Relaxed point defects in Bi2O2S (Pnnm)

Each is one defect in a periodic cell, named by the atoms that it adds and removes. Nearby atoms may have rearranged, and its site needn't be the most stable one. Unless it was free, the lattice is the bulk crystal's, which may come from another functional.

Ge in place of one Bi atom (Bi31GeO32S16, charge +3), relaxed in HSE06:
80
Lattice="-7.8404 0 7.6979 -7.8404 0 -7.6979 0 -11.9647 0" pbc="T T T"
O -7.447 -9.087 -5.891
Bi -6.386 -1.778 -5.805
O -8.2 -3 -5.74
Bi -9.324 -10.282 -5.642
S -11.624 -11.912 -3.88
S -7.845 -11.927 -3.848
O -9.381 -8.922 -3.846
O -5.54 -8.92 -3.835
Bi -11.275 -7.763 -3.793
Bi -8.323 -4.194 -3.784
Bi -4.243 -4.152 -3.757
O -10.153 -2.97 -3.83
O -6.21 -3.008 -3.849
Bi -7.354 -7.73 -3.662
Bi -13.137 -10.349 -1.981
Bi -6.341 -1.719 -1.956
Bi -9.275 -10.231 -1.857
O -11.394 -9.031 -1.939
O -3.517 -8.986 -1.876
O -7.496 -8.921 -1.896
S -9.837 -5.964 -1.888
S -5.992 -5.974 -1.938
S -2.2 -5.76 -1.908
O -8.169 -2.952 -1.913
O -12.051 -2.916 -1.905
O -4.276 -2.939 -1.935
Bi -2.39 -1.671 -1.873
Bi -10.277 -1.608 -1.928
Bi -5.322 -10.234 -1.838
S -13.808 -6.044 -1.763
S -3.918 -11.896 0.002
S -7.783 -11.838 0.024
O -13.484 -9.3 -0.007
O -9.429 -8.924 0.021
O -5.508 -8.883 0.035
O -1.409 -8.878 0.026
Ge -15.21 -8.623 0.008
Bi -11.19 -7.693 0.04
Bi -3.303 -7.689 0.034
Bi -0.695 -4.332 -0.004
Bi -8.265 -4.188 0.007
Bi -4.384 -4.194 0.018
Bi -12.054 -4.094 -0.042
O -14.022 -3.039 0.017
O -10.122 -2.952 0.019
O -6.231 -2.931 0.021
O -2.44 -2.942 0.01
S -0.161 -0.18 0.009
S -11.718 -0.029 -0.01
Bi -7.308 -7.631 0.068
S -14.468 -6.493 0.134
Bi -9.253 -10.253 1.916
Bi -5.364 -10.193 1.886
O -3.513 -8.973 1.942
S -9.961 -5.973 1.888
S -2.192 -5.736 1.907
O -12.073 -2.947 1.929
Bi -2.362 -1.694 1.919
Bi -13.17 -10.301 2.026
O -11.444 -8.967 1.951
O -7.476 -8.964 1.962
O -8.179 -2.924 1.952
O -4.271 -2.928 1.966
Bi -10.275 -1.669 1.957
Bi -6.342 -1.697 1.975
S -6.016 -5.951 2.052
Bi -7.337 -7.747 3.841
Bi -8.256 -4.174 3.843
Bi -4.289 -4.15 3.783
S -11.662 -11.886 3.933
S -7.845 -11.899 3.865
O -9.429 -8.957 3.887
O -5.513 -8.937 3.867
Bi -11.254 -7.758 3.881
O -10.169 -2.975 3.858
O -6.223 -2.992 3.877
Bi -9.345 -10.309 5.69
O -8.219 -2.949 5.736
O -7.48 -9.079 5.91
Bi -6.412 -1.748 5.88

Ge in place of one Bi atom (Bi31GeO32S16, charge +2, atomic moments summing to 0.7 μB), loosely relaxed in HSE06:
80
Lattice="-7.8404 0 7.6979 -7.8404 0 -7.6979 0 -11.9647 0" pbc="T T T"
O -7.438 -9.231 -5.85
O -8.194 -3.05 -5.782
Bi -6.382 -1.817 -5.822
Bi -9.365 -10.305 -5.64
S -11.666 -11.928 -3.853
O -9.41 -8.946 -3.856
O -10.14 -2.982 -3.852
O -6.206 -3.026 -3.867
S -7.902 -0.037 -3.853
O -5.515 -8.965 -3.838
Bi -11.268 -7.744 -3.766
Bi -8.348 -4.25 -3.783
Bi -4.232 -4.162 -3.781
Bi -7.317 -7.774 -3.717
S -5.991 -6.009 -2.019
Bi -6.343 -1.741 -1.987
Bi -10.28 -1.631 -1.982
Bi -13.16 -10.319 -1.949
O -11.407 -9.017 -1.915
O -7.509 -8.941 -1.912
S -9.876 -5.918 -1.926
S -2.195 -5.788 -1.946
O -8.162 -2.983 -1.927
O -12.061 -2.935 -1.935
O -4.266 -2.947 -1.944
Bi -2.39 -1.664 -1.877
Bi -5.293 -10.255 -1.809
Bi -9.277 -10.247 -1.841
O -3.506 -8.991 -1.844
Bi -12.082 -4.159 -0.106
S -3.934 -11.917 0.002
S -7.793 -11.837 0.012
O -9.44 -8.924 0.024
O -5.53 -8.892 0.035
Bi -7.342 -7.658 0.038
Bi -0.588 -4.38 -0.04
Bi -8.277 -4.195 0.005
Bi -4.337 -4.191 0.009
O -14.042 -3.072 -0.009
O -10.13 -2.977 -0.008
O -2.409 -2.972 -0.007
O -6.228 -2.948 0.005
S -0.174 -0.214 -0.009
S -11.755 -0.058 -0.034
O -13.437 -9.234 0.051
O -1.394 -8.814 0.127
Ge -15.173 -8.516 0.125
Bi -11.264 -7.74 0.084
Bi -3.304 -7.67 0.079
S -14.436 -6.47 0.626
Bi -5.412 -10.167 1.91
O -3.548 -8.969 1.943
S -9.994 -5.959 1.887
S -2.264 -5.709 1.9
O -12.087 -2.973 1.898
O -8.176 -2.914 1.92
O -4.28 -2.929 1.922
Bi -10.294 -1.693 1.9
Bi -6.299 -1.713 1.918
Bi -2.333 -1.747 1.902
Bi -13.152 -10.341 2.036
Bi -9.236 -10.224 1.963
O -11.413 -8.997 1.959
O -7.471 -8.926 1.952
S -6.044 -5.946 2.021
Bi -8.256 -4.167 3.826
Bi -4.352 -4.209 3.79
O -10.166 -2.963 3.835
O -6.23 -2.97 3.834
S -11.656 -11.909 3.939
S -7.79 -11.812 3.919
O -9.412 -8.943 3.914
O -5.526 -8.921 3.881
Bi -11.236 -7.746 3.93
Bi -7.276 -7.639 3.881
Bi -9.268 -10.252 5.739
S -5.908 -5.896 5.709
O -8.21 -2.951 5.717
Bi -6.404 -1.743 5.853
O -7.454 -8.978 6.02

Ge in place of one Bi atom (Bi31GeO32S16, charge +1), relaxed in HSE06:
80
Lattice="-7.8404 0 7.6979 -7.8404 0 -7.6979 0 -11.9647 0" pbc="T T T"
O -7.445 -9.349 -5.852
O -8.163 -3.088 -5.819
Bi -6.365 -1.833 -5.833
Bi -9.402 -10.335 -5.632
O -9.468 -9.005 -3.876
O -5.507 -8.968 -3.862
O -10.078 -2.953 -3.877
O -6.204 -3.027 -3.863
S -11.703 -11.953 -3.842
Bi -11.282 -7.771 -3.758
Bi -7.301 -7.774 -3.778
Bi -8.341 -4.272 -3.77
Bi -4.231 -4.161 -3.778
S -7.924 -0.035 -3.846
S -5.979 -6.047 -2.144
S -9.91 -5.881 -1.954
S -2.192 -5.798 -1.978
O -4.258 -2.933 -1.95
Bi -6.341 -1.762 -1.977
Bi -10.302 -1.655 -2.046
Bi -13.196 -10.266 -1.903
O -11.437 -8.987 -1.911
O -7.528 -8.97 -1.917
O -12.061 -2.979 -1.948
O -8.156 -3.006 -1.927
Bi -2.359 -1.668 -1.872
Bi -9.271 -10.282 -1.838
Bi -5.273 -10.278 -1.811
O -3.507 -8.986 -1.846
Bi -12.099 -4.204 -0.113
S -0.148 -0.238 -0.053
S -11.809 -0.068 -0.058
S -3.952 -11.908 -0.014
S -7.809 -11.82 0
O -9.452 -8.916 0.022
O -5.56 -8.917 0.02
Bi -7.39 -7.704 -0.017
Bi -0.503 -4.456 0
Bi -8.284 -4.203 0.023
Bi -4.272 -4.179 0.025
O -14.03 -3.062 -0.022
O -10.149 -3.006 -0.007
O -6.242 -2.952 -0.009
O -2.352 -3.005 -0.027
O -13.415 -9.158 0.097
Bi -11.284 -7.73 0.128
Bi -3.306 -7.644 0.103
O -1.394 -8.726 0.197
Ge -15.162 -8.426 0.227
S -14.466 -6.492 1.123
S -2.275 -5.671 1.806
O -4.276 -2.884 1.834
Bi -5.455 -10.148 1.9
O -3.585 -8.963 1.929
O -7.477 -8.905 1.923
S -9.983 -5.967 1.879
S -6.031 -5.941 1.95
O -12.098 -2.987 1.881
O -8.184 -2.893 1.896
Bi -2.321 -1.788 1.906
Bi -10.296 -1.717 1.872
Bi -6.252 -1.725 1.873
Bi -13.14 -10.353 2.037
Bi -9.243 -10.201 2.01
O -11.388 -9.003 1.961
Bi -7.226 -7.523 3.849
Bi -8.238 -4.142 3.841
O -6.23 -2.956 3.779
O -10.161 -2.94 3.822
S -11.628 -11.895 3.934
O -9.407 -8.917 3.924
O -5.532 -8.881 3.874
Bi -4.477 -4.31 3.851
S -7.76 -11.717 3.96
Bi -11.249 -7.733 3.962
S -5.961 -5.759 5.542
O -8.192 -2.924 5.688
Bi -9.211 -10.176 5.76
Bi -6.393 -1.716 5.862
O -7.435 -8.864 6.108

Ge in place of one Bi atom (Bi31GeO32S16, atomic moments summing to 0.7 μB), relaxed in HSE06:
80
Lattice="-7.8404 0 7.6979 -7.8404 0 -7.6979 0 -11.9647 0" pbc="T T T"
O -7.509 -9.084 -5.946
O -8.182 -3.004 -5.77
Bi -6.393 -1.746 -5.841
Bi -9.356 -10.293 -5.683
S -5.948 -5.825 -5.689
S -11.684 -11.89 -3.897
S -7.822 -11.869 -3.865
O -9.457 -8.985 -3.879
O -5.515 -8.915 -3.881
Bi -4.497 -4.352 -3.94
Bi -8.302 -4.22 -3.863
O -10.089 -2.931 -3.854
Bi -11.268 -7.756 -3.823
Bi -7.256 -7.634 -3.821
O -6.236 -3.011 -3.817
S -5.947 -6.002 -2.035
Bi -10.274 -1.727 -1.955
Bi -13.189 -10.266 -1.944
Bi -9.248 -10.244 -1.932
Bi -5.374 -10.24 -1.868
O -11.419 -8.975 -1.915
O -3.554 -8.985 -1.908
O -7.497 -8.925 -1.926
S -9.873 -5.983 -1.913
S -2.074 -5.844 -1.888
O -12.08 -2.969 -1.922
O -8.182 -2.953 -1.907
Bi -6.292 -1.775 -1.908
Bi -2.374 -1.789 -1.913
O -4.269 -2.926 -1.842
S -11.797 -11.946 -0.005
S -3.952 -11.858 -0.008
S -7.75 -11.796 -0.008
O -13.478 -9.015 -0.002
O -9.439 -8.895 -0.002
O -5.544 -8.92 -0.003
O -1.514 -8.911 -0.006
Ge -15.284 -8.388 -0.003
Bi -11.255 -7.677 0.003
Bi -7.396 -7.713 0.004
Bi -3.348 -7.701 0.005
Bi -0.511 -4.506 -0.006
Bi -12.182 -4.216 -0.007
Bi -8.315 -4.216 -0.004
Bi -4.293 -4.197 -0.002
O -2.289 -3.098 0
O -14.018 -2.996 0.002
O -10.141 -2.983 -0.001
O -6.247 -3.001 0
S -0.074 -0.191 -0.002
O -4.27 -2.923 1.841
Bi -13.195 -10.263 1.93
Bi -9.251 -10.244 1.918
Bi -5.371 -10.238 1.857
O -11.417 -8.978 1.915
O -3.555 -8.981 1.904
O -7.5 -8.926 1.926
S -9.88 -5.974 1.913
S -2.083 -5.839 1.88
O -12.085 -2.969 1.92
O -8.182 -2.949 1.905
Bi -6.296 -1.77 1.924
Bi -2.373 -1.787 1.923
S -5.962 -5.995 2.034
Bi -10.282 -1.722 1.973
Bi -11.268 -7.761 3.831
Bi -7.258 -7.637 3.832
Bi -8.301 -4.22 3.847
O -6.236 -3.009 3.818
S -11.695 -11.902 3.886
S -7.826 -11.878 3.852
O -9.457 -8.99 3.874
O -5.515 -8.918 3.873
Bi -4.496 -4.344 3.925
O -10.09 -2.934 3.854
Bi -9.358 -10.292 5.68
S -5.936 -5.828 5.694
O -8.184 -3.008 5.769
O -7.507 -9.082 5.937
Bi -6.4 -1.744 5.858

Ge in place of one Bi atom (Bi31GeO32S16, charge -1), loosely relaxed in HSE06:
80
Lattice="-7.8404 0 7.6979 -7.8404 0 -7.6979 0 -11.9647 0" pbc="T T T"
O -7.498 -9.007 -5.866
Bi -9.318 -10.248 -5.774
O -8.165 -3.007 -5.766
Bi -6.36 -1.782 -5.811
S -5.907 -5.833 -5.666
O -9.457 -8.952 -3.877
O -5.54 -8.944 -3.878
Bi -7.336 -7.711 -3.884
Bi -4.495 -4.386 -3.9
Bi -8.317 -4.234 -3.864
O -10.092 -2.938 -3.86
S -7.817 -11.871 -3.828
Bi -11.301 -7.766 -3.8
O -6.22 -3.011 -3.816
S -3.912 -0.012 -3.814
S -5.944 -5.951 -1.989
Bi -10.29 -1.739 -1.962
Bi -13.249 -10.254 -1.909
Bi -9.239 -10.265 -1.938
Bi -5.387 -10.253 -1.896
O -11.449 -8.982 -1.921
O -3.582 -8.988 -1.93
O -7.498 -8.939 -1.927
S -9.87 -5.974 -1.913
S -2.055 -5.848 -1.904
O -12.094 -2.98 -1.932
O -8.181 -2.951 -1.911
Bi -6.289 -1.773 -1.931
Bi -2.389 -1.791 -1.915
O -4.269 -2.922 -1.844
S -11.776 -11.935 -0.006
S -3.921 -11.852 -0.004
S -7.765 -11.776 -0.006
O -13.453 -8.989 -0.001
O -1.613 -8.989 -0.003
O -9.445 -8.911 -0.002
O -5.538 -8.927 -0.003
Ge -15.167 -8.016 0.012
Bi -11.257 -7.71 0.008
Bi -7.384 -7.719 0.011
Bi -3.395 -7.747 0.006
Bi -0.549 -4.524 -0.006
Bi -12.183 -4.227 -0.008
Bi -8.306 -4.211 -0.004
Bi -4.349 -4.221 -0.001
O -2.274 -3.095 0
O -13.998 -2.975 0.003
O -10.15 -2.987 0
O -6.249 -2.999 -0.001
S -15.673 -0.044 -0.005
O -4.27 -2.917 1.839
Bi -13.252 -10.256 1.9
Bi -9.246 -10.265 1.922
Bi -5.384 -10.247 1.888
O -11.448 -8.982 1.925
O -3.58 -8.982 1.932
O -7.501 -8.945 1.934
S -9.877 -5.967 1.91
S -2.062 -5.837 1.892
O -12.097 -2.981 1.927
O -8.183 -2.95 1.907
Bi -6.296 -1.773 1.942
Bi -2.39 -1.785 1.926
S -5.954 -5.935 1.978
Bi -10.297 -1.735 1.983
S -7.819 -11.879 3.817
Bi -11.301 -7.774 3.817
Bi -8.316 -4.239 3.849
O -6.221 -3.007 3.819
S -3.906 -0.001 3.803
O -9.454 -8.956 3.874
O -5.539 -8.946 3.874
Bi -7.339 -7.717 3.907
Bi -4.498 -4.38 3.881
O -10.092 -2.943 3.862
S -5.896 -5.827 5.657
Bi -9.32 -10.251 5.77
O -8.166 -3.007 5.76
Bi -6.364 -1.781 5.828
O -7.498 -9.008 5.863
